Relaxed structures from a DFT study of the reaction O-H* + O-Hf(NEtMe)3* → (O)2Hf(NEtMe)2* + HNEtMe (later ligand exchange; following O-H* + Hf(NEtMe)4 → O-Hf(NEtMe)3* + HNEtMe; the grafted Hf is bonded to two O of the surface) on hydroxylated monoclinic ZrO2(-111), with 4.5 bridging OH per nm²

They can include metastable forms and reference structures, such as a clean host or a free molecule. Learned potentials proposed many of the starting structures, and made any amorphous part.

A slab (C9H35HfN3O78Zr36), relaxed in r2SCAN+rVV10 with the first 45 atoms held:
162
Lattice="11.9703 0 0 -4.9808 11.1149 0 0 0 27.5" pbc="T T F"
H 0.136 2.003 6.001
H 6.455 5.707 6.001
H 0.808 9.414 6
H 7.439 2.711 6.131
H 1.79 6.416 6.131
H -3.862 10.115 6.135
O -0.314 2.757 6.399
O 6.005 6.461 6.4
O 0.357 10.167 6.4
O 7.946 3.331 6.665
O 2.297 7.037 6.664
O -3.355 10.739 6.665
O 10.665 0.424 7.316
O 5.014 4.129 7.315
O -0.636 7.834 7.316
O 4.149 0.677 7.63
O 8.146 0.699 7.563
Zr 9.684 2.355 7.648
O -1.501 4.382 7.631
O 2.496 4.404 7.561
Zr 4.033 6.059 7.648
O -3.155 8.109 7.562
O 4.819 8.087 7.63
Zr -1.617 9.764 7.647
Zr 3.741 2.632 8.046
Zr -1.91 6.337 8.046
Zr 4.411 10.042 8.046
Zr 6.226 0.108 8.101
Zr 0.575 3.813 8.1
Zr 6.894 7.518 8.101
O 1.751 2.014 8.175
O 8.07 5.719 8.178
O 2.42 9.424 8.178
Zr 0.501 0.4 8.405
Zr 6.821 4.106 8.405
Zr 1.17 7.811 8.405
O 5.89 2.14 8.743
O 0.24 5.845 8.743
O 6.559 9.55 8.743
O -0.659 2.231 9.026
O 5.661 5.936 9.027
O 0.01 9.641 9.027
O 8.57 3.07 9.241
O 2.919 6.775 9.241
O -2.731 10.48 9.241
O 3.793 3.009 9.975
O -1.865 6.692 9.993
O 4.471 10.424 10
O 6.69 0.182 10.316
O 1.018 3.903 10.306
O 7.356 7.595 10.341
O 0.242 0.314 10.547
O 6.571 4.02 10.542
O 0.914 7.728 10.542
Zr 5.568 2.023 10.839
Zr -0.095 5.734 10.838
Zr 6.213 9.456 10.888
O 4.251 0.469 11.036
O 4.921 7.875 11.03
O -1.405 4.165 11.082
Zr -0.273 2.336 11.172
Zr 6.042 6.036 11.167
Zr 0.395 9.747 11.158
Zr -2.679 10.96 11.245
Zr 8.618 3.526 11.287
Zr 2.972 7.267 11.251
O 9.752 1.726 11.434
O 4.084 5.448 11.386
O -1.576 9.13 11.383
Zr 8.459 0.145 11.614
Zr 2.777 3.879 11.556
Zr -2.879 7.565 11.594
O 1.789 1.88 11.853
O 8.105 5.532 11.929
O 2.467 9.292 11.892
O 7.301 1.978 12.086
O 1.642 5.703 12.097
O -3.996 9.41 12.13
O 4.556 2.976 12.39
O -1.093 6.621 12.434
O 5.239 10.307 12.502
O -0.225 2.772 13.215
O 6.08 6.48 13.2
O 0.417 10.126 13.17
O 3.312 7.337 13.379
O -2.326 11.075 13.379
O 8.93 3.579 13.556
O 8.158 0.066 13.733
O 2.44 3.75 13.656
O -3.234 7.442 13.688
Zr 1.533 1.767 13.991
Zr 2.166 9.183 14.012
Zr 7.815 5.451 14.055
O 0.261 0.18 14.34
Zr 4.55 3.244 14.344
Zr 2.147 5.794 14.3
Zr -3.544 9.49 14.31
O 5.657 1.418 14.429
Zr 7.631 2.002 14.375
Zr -1.059 6.978 14.365
O 0.945 7.589 14.363
O 6.575 3.846 14.503
Zr 5.272 10.663 14.558
Zr -1.232 3.637 14.825
O 0.196 5.198 14.801
O 4.177 5.224 14.756
Zr 4.959 7.228 14.782
O -1.485 8.908 14.76
Zr -0.7 10.955 14.752
O 6.511 8.893 14.866
O 3.981 9.108 15.044
O 9.832 1.636 15.122
O -2.328 5.468 15.082
O 3.287 1.79 15.15
O 0.541 2.618 15.722
O 1.087 10.128 15.723
O 6.701 6.31 15.777
O 3.02 6.798 16.043
O -2.559 10.551 16.015
H 1.578 10.874 16.114
H 1.1 3.195 16.249
H 7.196 6.992 16.243
H 2.027 0.231 16.389
O 7.522 1.568 16.392
H 2.558 7.543 16.443
H 0.023 0.86 16.896
H 8.134 4.236 17.033
N 5.281 10.759 17.072
Hf 9.232 1.537 17.229
N 10.145 3.533 17.201
H 0.455 5.185 17.211
H 2.833 9.475 17.177
H 7.344 10.269 17.204
H 5.278 8.663 17.3
C 6.664 11.093 17.444
H 9.289 5.484 17.451
C 9.042 4.432 17.611
C 4.897 9.555 17.827
H -0.03 2.841 18.052
C 3.413 9.41 18.095
C -0.742 3.657 18.202
C 0.006 4.987 18.186
H -0.659 5.82 18.421
H 11.747 0.162 18.526
H 3.213 8.441 18.558
H 8.804 4.275 18.67
H 6.631 1.401 18.772
H 5.421 9.568 18.793
H 3.065 10.189 18.774
H 0.8 4.979 18.937
N 8.663 1.491 19.217
H -1.176 3.516 19.202
C 7.27 1.498 19.654
H 6.912 3.631 19.797
H 10.605 1.216 19.985
H 7.082 0.61 20.283
C 9.567 1.266 20.327
C 6.849 2.745 20.429
H 9.345 0.317 20.841
H 5.816 2.647 20.77
H 9.525 2.06 21.085
H 7.471 2.908 21.311

A slab (C6H26HfN2O78Zr36), relaxed in r2SCAN+rVV10 with the first 45 atoms held:
149
Lattice="11.9703 0 0 -4.9808 11.1149 0 0 0 27.5" pbc="T T F"
H 0.136 2.003 6.001
H 6.455 5.707 6.001
H 0.808 9.414 6
H 7.439 2.711 6.131
H 1.79 6.416 6.131
H -3.862 10.115 6.135
O -0.314 2.757 6.399
O 6.005 6.461 6.4
O 0.357 10.167 6.4
O 7.946 3.331 6.665
O 2.297 7.037 6.664
O -3.355 10.739 6.665
O 10.665 0.424 7.316
O 5.014 4.129 7.315
O -0.636 7.834 7.316
O 4.149 0.677 7.63
O 8.146 0.699 7.563
Zr 9.684 2.355 7.648
O -1.501 4.382 7.631
O 2.496 4.404 7.561
Zr 4.033 6.059 7.648
O -3.155 8.109 7.562
O 4.819 8.087 7.63
Zr -1.617 9.764 7.647
Zr 3.741 2.632 8.046
Zr -1.91 6.337 8.046
Zr 4.411 10.042 8.046
Zr 6.226 0.108 8.101
Zr 0.575 3.813 8.1
Zr 6.894 7.518 8.101
O 1.751 2.014 8.175
O 8.07 5.719 8.178
O 2.42 9.424 8.178
Zr 0.501 0.4 8.405
Zr 6.821 4.106 8.405
Zr 1.17 7.811 8.405
O 5.89 2.14 8.743
O 0.24 5.845 8.743
O 6.559 9.55 8.743
O -0.659 2.231 9.026
O 5.661 5.936 9.027
O 0.01 9.641 9.027
O 8.57 3.07 9.241
O 2.919 6.775 9.241
O -2.731 10.48 9.241
O 3.797 3.016 9.975
O -1.868 6.677 9.994
O 4.467 10.43 10.001
O 6.689 0.177 10.315
O 1.016 3.898 10.314
O 7.352 7.607 10.336
O 0.241 0.317 10.541
O 6.561 4.021 10.542
O 0.912 7.725 10.543
Zr 5.567 2.02 10.84
Zr -0.094 5.736 10.844
Zr 6.206 9.465 10.889
O 4.255 0.456 11.029
O 4.916 7.881 11.029
O -1.395 4.158 11.127
Zr -0.281 2.334 11.172
Zr 6.045 6.047 11.166
Zr 0.401 9.746 11.166
Zr -2.669 10.929 11.218
Zr 8.599 3.535 11.287
Zr 2.97 7.269 11.255
O 9.754 1.739 11.444
O 4.091 5.444 11.394
O -1.568 9.117 11.371
Zr 8.45 0.153 11.627
Zr 2.789 3.888 11.555
Zr -2.886 7.563 11.594
O 1.82 1.852 11.813
O 8.088 5.555 11.906
O 2.464 9.287 11.886
O 7.299 1.979 12.064
O 1.649 5.703 12.095
O -3.996 9.424 12.13
O 4.532 2.923 12.412
O -1.103 6.612 12.436
O 5.249 10.341 12.501
O 6.066 6.507 13.202
O 0.416 10.137 13.187
O -0.128 2.725 13.264
O 3.31 7.345 13.384
O -2.304 11.053 13.366
O 8.883 3.634 13.514
O 8.086 0.042 13.726
O 2.432 3.728 13.656
O -3.234 7.454 13.672
Zr 1.623 1.708 13.878
Zr 2.176 9.175 14.015
Zr 7.783 5.474 14.052
Zr 2.129 5.793 14.311
Zr -3.541 9.486 14.333
Zr 7.641 2.019 14.405
Zr 4.543 3.247 14.365
O 6.534 3.851 14.38
Zr -1.071 6.971 14.373
O 0.935 7.578 14.355
O 0.318 0.244 14.48
O 5.652 1.413 14.586
Zr 5.274 10.689 14.559
Zr -1.304 3.692 14.698
O 0.189 5.168 14.729
O 4.155 5.223 14.757
Zr 4.951 7.245 14.793
O -1.476 8.898 14.751
O 6.52 8.903 14.812
Zr -0.686 10.933 14.787
O 9.792 1.607 14.87
O -2.382 5.503 15.111
O 3.986 9.129 15.059
O 3.229 1.77 15.159
O 6.669 6.277 15.756
O 1.087 10.055 15.763
O 3.012 6.828 16.033
O -2.529 10.502 16.04
H 1.585 10.756 16.206
H 2.04 0.17 16.418
O 7.73 1.968 16.412
H 2.542 7.573 16.427
H 7.171 6.706 16.453
O -1.147 3.234 16.599
H 5.679 8.304 17.047
N 5.307 10.915 17.001
Hf 9.539 1.84 17.119
H 0.154 0.839 17.183
H 3.554 9.828 17.327
H 7.292 10.211 17.403
C 6.643 11.071 17.601
C 4.525 9.957 17.81
C 5.191 8.596 17.981
H 4.467 7.831 18.262
H 11.56 0.093 18.69
H 5.974 8.616 18.741
H 4.344 10.381 18.808
H 7.376 1.117 18.864
H -0.796 4.019 19.07
N 9.262 2.028 19.15
H 0.033 2.479 19.268
C 7.998 1.523 19.667
C -0.611 3.205 19.771
H 7.417 2.318 20.155
C 10.06 2.571 20.233
H 8.149 0.726 20.412
H -0.061 3.599 20.627
H 9.469 3.324 20.78
H 10.277 1.777 20.968

A slab (C6H26HfN2O78Zr36), relaxed in r2SCAN+rVV10 with the first 45 atoms held:
149
Lattice="11.9703 0 0 -4.9808 11.1149 0 0 0 27.5" pbc="T T F"
H 0.136 2.003 6.001
H 6.455 5.707 6.001
H 0.808 9.414 6
H 7.439 2.711 6.131
H 1.79 6.416 6.131
H -3.862 10.115 6.135
O -0.314 2.757 6.399
O 6.005 6.461 6.4
O 0.357 10.167 6.4
O 7.946 3.331 6.665
O 2.297 7.037 6.664
O -3.355 10.739 6.665
O 10.665 0.424 7.316
O 5.014 4.129 7.315
O -0.636 7.834 7.316
O 4.149 0.677 7.63
O 8.146 0.699 7.563
Zr 9.684 2.355 7.648
O -1.501 4.382 7.631
O 2.496 4.404 7.561
Zr 4.033 6.059 7.648
O -3.155 8.109 7.562
O 4.819 8.087 7.63
Zr -1.617 9.764 7.647
Zr 3.741 2.632 8.046
Zr -1.91 6.337 8.046
Zr 4.411 10.042 8.046
Zr 6.226 0.108 8.101
Zr 0.575 3.813 8.1
Zr 6.894 7.518 8.101
O 1.751 2.014 8.175
O 8.07 5.719 8.178
O 2.42 9.424 8.178
Zr 0.501 0.4 8.405
Zr 6.821 4.106 8.405
Zr 1.17 7.811 8.405
O 5.89 2.14 8.743
O 0.24 5.845 8.743
O 6.559 9.55 8.743
O -0.659 2.231 9.026
O 5.661 5.936 9.027
O 0.01 9.641 9.027
O 8.57 3.07 9.241
O 2.919 6.775 9.241
O -2.731 10.48 9.241
O 3.797 3.016 9.975
O -1.868 6.676 9.994
O 4.467 10.43 10.001
O 6.689 0.177 10.315
O 1.016 3.898 10.314
O 7.352 7.608 10.335
O 0.241 0.317 10.541
O 6.561 4.021 10.542
O 0.912 7.725 10.543
Zr 5.567 2.02 10.84
Zr -0.095 5.736 10.844
Zr 6.207 9.464 10.888
O 4.255 0.457 11.03
O 4.917 7.881 11.03
O -1.395 4.158 11.127
Zr -0.28 2.334 11.172
Zr 6.044 6.047 11.166
Zr 0.401 9.745 11.166
Zr -2.668 10.929 11.219
Zr 8.599 3.536 11.288
Zr 2.97 7.269 11.255
O 9.754 1.739 11.445
O 4.091 5.444 11.394
O -1.569 9.117 11.371
Zr 8.451 0.153 11.626
Zr 2.789 3.888 11.555
Zr -2.886 7.563 11.594
O 1.82 1.852 11.814
O 8.089 5.555 11.906
O 2.463 9.286 11.886
O 7.299 1.979 12.064
O 1.65 5.704 12.096
O -3.997 9.423 12.13
O 4.532 2.924 12.411
O -1.102 6.612 12.436
O 5.249 10.34 12.501
O 6.067 6.506 13.202
O 0.415 10.135 13.186
O -0.127 2.725 13.262
O 3.311 7.346 13.384
O -2.305 11.052 13.367
O 8.882 3.635 13.513
O 8.084 0.04 13.723
O 2.432 3.728 13.656
O -3.235 7.454 13.673
Zr 1.621 1.707 13.879
Zr 2.176 9.177 14.016
Zr 7.783 5.473 14.053
Zr 2.13 5.793 14.312
Zr -3.541 9.484 14.333
Zr 7.637 2.018 14.401
Zr 4.541 3.247 14.365
O 6.533 3.851 14.384
Zr -1.069 6.972 14.374
O 0.936 7.579 14.359
O 0.316 0.243 14.48
O 5.649 1.412 14.579
Zr 5.275 10.686 14.557
Zr -1.301 3.695 14.698
O 0.19 5.17 14.729
O 4.155 5.223 14.757
Zr 4.951 7.245 14.793
O -1.477 8.898 14.753
O 6.52 8.9 14.814
Zr -0.688 10.932 14.787
O 9.789 1.608 14.859
O -2.38 5.504 15.111
O 3.986 9.13 15.061
O 3.229 1.77 15.16
O 6.668 6.276 15.758
O 1.088 10.059 15.762
O 3.017 6.828 16.033
O -2.533 10.5 16.04
H 1.585 10.762 16.205
H 2.034 0.167 16.418
O 7.721 1.952 16.409
H 7.171 6.714 16.448
H 2.55 7.573 16.429
O -1.135 3.228 16.594
N 5.311 10.915 17.003
Hf 9.537 1.832 17.097
H 5.661 8.288 17.075
H 0.147 0.86 17.184
H 3.56 9.824 17.329
H 7.299 10.239 17.436
C 6.64 11.095 17.613
C 4.526 9.964 17.818
C 5.197 8.609 18.012
H 4.479 7.854 18.333
H 11.546 0.135 18.699
H 5.998 8.652 18.752
H 4.334 10.402 18.81
H 7.472 1.068 19.144
N 9.291 2.091 19.113
H 6.893 3.467 19.113
H -0.788 2.928 19.453
C 8.035 1.765 19.777
C 10.267 2.691 20.002
C 7.152 2.979 20.054
H 9.913 3.629 20.45
H 6.229 2.682 20.557
H 8.239 1.229 20.719
H 7.659 3.706 20.691
H 10.532 2.014 20.828

A slab (C6H26HfN2O78Zr36), relaxed in r2SCAN+rVV10 with the first 45 atoms held:
149
Lattice="11.9703 0 0 -4.9808 11.1149 0 0 0 27.5" pbc="T T F"
H 0.136 2.003 6.001
H 6.455 5.707 6.001
H 0.808 9.414 6
H 7.439 2.711 6.131
H 1.79 6.416 6.131
H -3.862 10.115 6.135
O -0.314 2.757 6.399
O 6.005 6.461 6.4
O 0.357 10.167 6.4
O 7.946 3.331 6.665
O 2.297 7.037 6.664
O -3.355 10.739 6.665
O 10.665 0.424 7.316
O 5.014 4.129 7.315
O -0.636 7.834 7.316
O 4.149 0.677 7.63
O 8.146 0.699 7.563
Zr 9.684 2.355 7.648
O -1.501 4.382 7.631
O 2.496 4.404 7.561
Zr 4.033 6.059 7.648
O -3.155 8.109 7.562
O 4.819 8.087 7.63
Zr -1.617 9.764 7.647
Zr 3.741 2.632 8.046
Zr -1.91 6.337 8.046
Zr 4.411 10.042 8.046
Zr 6.226 0.108 8.101
Zr 0.575 3.813 8.1
Zr 6.894 7.518 8.101
O 1.751 2.014 8.175
O 8.07 5.719 8.178
O 2.42 9.424 8.178
Zr 0.501 0.4 8.405
Zr 6.821 4.106 8.405
Zr 1.17 7.811 8.405
O 5.89 2.14 8.743
O 0.24 5.845 8.743
O 6.559 9.55 8.743
O -0.659 2.231 9.026
O 5.661 5.936 9.027
O 0.01 9.641 9.027
O 8.57 3.07 9.241
O 2.919 6.775 9.241
O -2.731 10.48 9.241
O 3.797 3.017 9.975
O -1.87 6.674 9.996
O 4.468 10.43 9.999
O 6.688 0.179 10.314
O 1.016 3.898 10.315
O 7.354 7.606 10.336
O 0.242 0.317 10.542
O 6.562 4.023 10.541
O 0.911 7.724 10.543
Zr 5.565 2.021 10.839
Zr -0.094 5.736 10.845
Zr 6.209 9.463 10.886
O 4.255 0.457 11.03
O 4.917 7.881 11.028
O -1.395 4.158 11.128
Zr -0.281 2.335 11.176
Zr 6.045 6.047 11.166
Zr 0.4 9.745 11.164
Zr -2.668 10.928 11.219
Zr 8.6 3.537 11.288
Zr 2.969 7.269 11.255
O 9.754 1.739 11.446
O 4.091 5.445 11.393
O -1.57 9.116 11.37
Zr 8.448 0.153 11.621
Zr 2.789 3.891 11.555
Zr -2.886 7.56 11.598
O 1.82 1.854 11.813
O 8.088 5.553 11.914
O 2.463 9.287 11.881
O 7.298 1.983 12.062
O 1.648 5.703 12.097
O -3.996 9.421 12.133
O 4.533 2.929 12.411
O -1.103 6.611 12.44
O 5.251 10.337 12.495
O 6.068 6.511 13.199
O 0.415 10.132 13.184
O -0.131 2.725 13.27
O 3.306 7.343 13.38
O -2.299 11.054 13.364
O 8.882 3.631 13.521
O 8.082 0.044 13.712
O 2.433 3.731 13.656
O -3.239 7.452 13.679
Zr 1.625 1.71 13.875
Zr 2.174 9.175 14.012
Zr 7.78 5.474 14.061
Zr 2.132 5.794 14.317
Zr -3.539 9.485 14.334
Zr 7.639 2.015 14.395
Zr 4.541 3.249 14.366
O 6.535 3.855 14.403
Zr -1.069 6.967 14.378
O 0.937 7.575 14.367
O 0.321 0.239 14.457
Zr 5.276 10.694 14.545
O 5.648 1.415 14.568
Zr -1.306 3.686 14.718
O 0.191 5.163 14.744
O -1.475 8.895 14.746
O 4.156 5.225 14.755
Zr 4.954 7.252 14.788
O 6.524 8.906 14.848
Zr -0.683 10.933 14.784
O 9.79 1.597 14.869
O 3.989 9.138 15.034
O -2.382 5.501 15.115
O 3.23 1.774 15.16
O 6.659 6.297 15.772
O 1.094 10.063 15.758
O 3.036 6.842 16.034
O -2.516 10.503 16.037
H 1.592 10.764 16.205
H 2.064 0.172 16.423
O 7.716 1.92 16.401
H 7.172 6.835 16.382
H 2.574 7.585 16.437
O -1.17 3.204 16.615
H 0.188 0.79 16.978
N 5.328 10.89 17.008
Hf 9.51 1.798 17.127
H 5.15 8.818 17.346
H 3.649 9.719 17.41
H 7.306 10.184 17.369
C 6.696 11.084 17.517
C 4.698 9.757 17.712
H 11.697 0.215 18.585
H 6.574 1.929 18.643
H 7.19 0.31 18.985
N 9.292 2.095 19.149
H -0.693 2.816 19.16
C 4.793 9.765 19.234
C 6.963 1.285 19.431
H 4.137 8.992 19.637
H 5.803 9.548 19.586
H 4.488 10.729 19.643
C 10.459 2.607 19.853
C 8.197 1.889 20.076
H 6.182 1.132 20.178
H 10.232 3.546 20.378
H 10.823 1.892 20.608
H 7.928 2.846 20.552
H 8.532 1.236 20.902

A slab (C6H26HfN2O78Zr36), relaxed in r2SCAN+rVV10 with the first 45 atoms held:
149
Lattice="11.9703 0 0 -4.9808 11.1149 0 0 0 27.5" pbc="T T F"
H 0.136 2.003 6.001
H 6.455 5.707 6.001
H 0.808 9.414 6
H 7.439 2.71 6.131
H 1.79 6.416 6.131
H -3.862 10.115 6.135
O -0.314 2.757 6.399
O 6.005 6.461 6.4
O 0.357 10.167 6.4
O 7.946 3.331 6.665
O 2.297 7.037 6.664
O -3.355 10.739 6.665
O 10.665 0.424 7.316
O 5.014 4.129 7.315
O -0.636 7.834 7.316
O 4.15 0.677 7.63
O 8.146 0.699 7.563
Zr 9.684 2.355 7.648
O -1.501 4.382 7.631
O 2.496 4.404 7.561
Zr 4.033 6.059 7.648
O -3.154 8.109 7.562
O 4.819 8.087 7.63
Zr -1.617 9.764 7.648
Zr 3.741 2.632 8.046
Zr -1.91 6.337 8.046
Zr 4.411 10.042 8.046
Zr 6.226 0.108 8.101
Zr 0.575 3.813 8.1
Zr 6.894 7.518 8.101
O 1.75 2.014 8.175
O 8.07 5.719 8.178
O 2.42 9.424 8.178
Zr 0.501 0.4 8.405
Zr 6.821 4.106 8.405
Zr 1.17 7.811 8.405
O 5.89 2.14 8.743
O 0.24 5.845 8.743
O 6.559 9.55 8.743
O -0.659 2.231 9.026
O 5.661 5.936 9.027
O 0.01 9.641 9.027
O 8.57 3.07 9.241
O 2.919 6.775 9.241
O -2.731 10.48 9.24
O 3.806 2.992 9.99
O -1.861 6.726 9.986
O 4.464 10.414 9.996
O 6.693 0.196 10.331
O 1.032 3.899 10.303
O 7.348 7.608 10.334
O 0.242 0.314 10.544
O 0.909 7.727 10.546
O 6.573 4.008 10.55
Zr 5.565 2.017 10.837
Zr -0.091 5.741 10.837
Zr 6.21 9.456 10.897
O 4.242 0.469 11.035
O -1.406 4.177 11.007
O 4.912 7.868 11.048
Zr -0.269 2.333 11.152
Zr 6.038 6.039 11.166
Zr 0.39 9.757 11.166
Zr 8.638 3.569 11.258
Zr 2.965 7.244 11.26
Zr -2.689 10.964 11.263
O 9.735 1.743 11.427
O 4.084 5.42 11.383
O -1.565 9.142 11.417
Zr 8.499 0.114 11.621
Zr 2.779 3.856 11.573
Zr -2.89 7.579 11.591
O 1.796 1.875 11.856
O 8.094 5.581 11.891
O 2.446 9.275 11.9
O 7.315 1.971 12.139
O 1.638 5.68 12.094
O -4.009 9.42 12.138
O -1.135 6.586 12.432
O 4.601 2.915 12.45
O 5.242 10.333 12.483
O -0.225 2.803 13.146
O 6.059 6.432 13.205
O 0.425 10.247 13.188
O 8.954 3.69 13.44
O 3.308 7.292 13.382
O -2.43 11.069 13.431
O 2.46 3.744 13.663
O -3.242 7.46 13.701
O 8.135 0.017 13.762
Zr 1.517 1.823 14.031
Zr 7.821 5.486 14.046
Zr 2.141 9.15 14.016
Zr 7.743 2.043 14.193
Zr 2.122 5.762 14.317
O 0.911 7.578 14.259
Zr 4.624 3.23 14.401
Zr -1.092 6.985 14.36
Zr -3.569 9.508 14.363
O 6.651 3.834 14.505
O 0.207 0.251 14.696
O 6.447 8.844 14.735
O -1.478 8.934 14.701
Zr 5.159 10.573 14.665
O 5.857 1.446 14.831
Zr -1.235 3.685 14.765
O 0.163 5.247 14.769
O 4.194 5.177 14.801
Zr 4.942 7.186 14.79
Zr -0.699 10.942 14.795
O 9.698 1.751 14.997
O 3.351 1.744 15.095
O -2.366 5.481 15.142
O 3.892 9.019 15.106
O 0.511 2.679 15.594
O 6.69 6.3 15.782
O 1.015 9.952 15.765
O 2.954 6.746 16.045
O -2.555 10.46 16.075
H 7.188 6.928 16.315
H 1.549 10.547 16.303
H 2.512 7.51 16.431
H 1.959 0.014 16.609
Hf -0.547 1.341 16.694
O 5.331 10.879 16.651
H 8.466 2.443 17.067
N 10.411 3.253 17.126
H -0.823 6.057 17.153
H 8.496 4.207 17.253
C 9.003 3.276 17.531
H 2.135 2.536 17.708
H 0.304 3.971 17.745
C -0.743 4.081 18.042
N 0.86 0.921 18.123
C -1.074 5.569 18.096
H -2.128 5.752 18.306
C 1.977 1.784 18.483
H 7.022 10.172 18.532
H 2.905 1.2 18.575
H 8.9 3.152 18.617
H -0.485 6.042 18.884
H -3.238 10.316 18.943
C -4.204 10.844 18.97
H -0.832 3.671 19.06
H 1.822 2.304 19.436
C 0.398 0.026 20.415
H 11.409 0.548 20.458
H 1.146 0.644 20.912
H 7.295 10.213 20.983

A slab (C6H26HfN2O78Zr36), relaxed in r2SCAN+rVV10 with the first 45 atoms held:
149
Lattice="11.9703 0 0 -4.9808 11.1149 0 0 0 27.5" pbc="T T F"
H 0.136 2.003 6.001
H 6.455 5.707 6.001
H 0.808 9.414 6
H 7.439 2.71 6.131
H 1.79 6.416 6.131
H -3.862 10.115 6.135
O -0.314 2.757 6.399
O 6.005 6.461 6.4
O 0.357 10.167 6.4
O 7.946 3.331 6.665
O 2.297 7.037 6.664
O -3.355 10.739 6.665
O 10.665 0.424 7.316
O 5.014 4.129 7.315
O -0.636 7.834 7.316
O 4.15 0.677 7.63
O 8.146 0.699 7.563
Zr 9.684 2.355 7.648
O -1.501 4.382 7.631
O 2.496 4.404 7.561
Zr 4.033 6.059 7.648
O -3.154 8.109 7.562
O 4.819 8.087 7.63
Zr -1.617 9.764 7.648
Zr 3.741 2.632 8.046
Zr -1.91 6.337 8.046
Zr 4.411 10.042 8.046
Zr 6.226 0.108 8.101
Zr 0.575 3.813 8.1
Zr 6.894 7.518 8.101
O 1.75 2.014 8.175
O 8.07 5.719 8.178
O 2.42 9.424 8.178
Zr 0.501 0.4 8.405
Zr 6.821 4.106 8.405
Zr 1.17 7.811 8.405
O 5.89 2.14 8.743
O 0.24 5.845 8.743
O 6.559 9.55 8.743
O -0.659 2.231 9.026
O 5.661 5.936 9.027
O 0.01 9.641 9.027
O 8.57 3.07 9.241
O 2.919 6.775 9.241
O -2.731 10.48 9.24
O 3.79 3.015 9.98
O -1.858 6.707 9.992
O 4.474 10.429 9.989
O 6.684 0.189 10.312
O 1.023 3.907 10.302
O 7.359 7.586 10.329
O 0.237 0.31 10.543
O 6.574 4.025 10.545
O 0.912 7.726 10.544
Zr 5.553 2.034 10.839
Zr -0.093 5.735 10.842
Zr 6.237 9.431 10.845
O 4.247 0.471 11.033
O -1.415 4.169 11.033
O 4.924 7.87 11.019
Zr -0.261 2.332 11.148
Zr 6.036 6.029 11.178
Zr 0.383 9.746 11.164
Zr 8.627 3.537 11.292
Zr 2.971 7.263 11.254
Zr -2.688 10.986 11.274
O 4.083 5.444 11.401
O -1.573 9.134 11.408
O 9.757 1.722 11.461
Zr 8.43 0.155 11.576
Zr 2.762 3.864 11.578
Zr -2.874 7.566 11.59
O 1.776 1.888 11.872
O 8.112 5.538 11.938
O 2.46 9.295 11.885
O 7.29 1.987 12.085
O 1.645 5.706 12.107
O -4.002 9.403 12.112
O 4.555 2.973 12.406
O -1.097 6.609 12.442
O 5.214 10.266 12.445
O -0.202 2.905 13.141
O 6.091 6.487 13.211
O 0.423 10.156 13.18
O 3.333 7.358 13.388
O -2.312 11.062 13.396
O 8.928 3.583 13.568
O 8.157 0.074 13.693
O 2.454 3.777 13.682
O -3.216 7.461 13.693
Zr 2.171 9.206 14.016
Zr 1.461 1.848 14.133
Zr 7.848 5.452 14.072
O 0.246 0.157 14.229
Zr 7.606 2.02 14.338
Zr 2.163 5.821 14.323
O 0.953 7.62 14.339
Zr -3.525 9.504 14.305
Zr 4.538 3.26 14.361
Zr -1.06 7.007 14.374
Zr 5.3 10.608 14.388
O 5.671 1.432 14.464
O 6.573 3.859 14.507
Zr -1.09 3.673 14.782
O 4.186 5.244 14.796
O 0.217 5.275 14.824
Zr 4.971 7.232 14.792
O -1.48 8.933 14.818
Zr -0.716 10.972 14.759
O 6.509 8.903 14.865
O 9.858 1.564 15.024
O -2.31 5.497 15.118
O 3.998 9.147 15.071
O 3.306 1.794 15.165
O 0.383 2.582 15.638
O 1.106 10.126 15.74
O 6.72 6.326 15.791
O -2.649 10.577 16.024
O 3.034 6.858 16.053
H 1.603 10.858 16.142
H 7.229 7.012 16.236
H 1.922 0.245 16.408
O 7.627 1.622 16.43
H 2.574 7.623 16.417
Hf 9.444 1.581 16.937
H 8.113 4.26 16.957
N 10.061 3.53 17.355
H 0.079 0.804 17.525
H 3.608 9.599 17.537
H 7.206 10.16 17.498
H 9.212 5.438 17.632
H 5.173 8.809 17.598
N 5.221 10.904 17.576
C 8.903 4.39 17.701
H -0.443 5.015 17.713
H 0.145 3.355 17.79
C 6.637 10.992 17.932
C -0.698 3.997 18.038
C 4.596 9.658 17.999
H 6.806 10.995 19.014
H 7.907 3.078 19.116
H -0.83 4.021 19.125
C 8.322 4.092 19.078
H 7.501 4.777 19.299
C 4.467 9.511 19.51
H 3.963 8.573 19.751
H 9.064 4.19 19.871
H 3.878 10.331 19.928
H 5.438 9.501 20.006
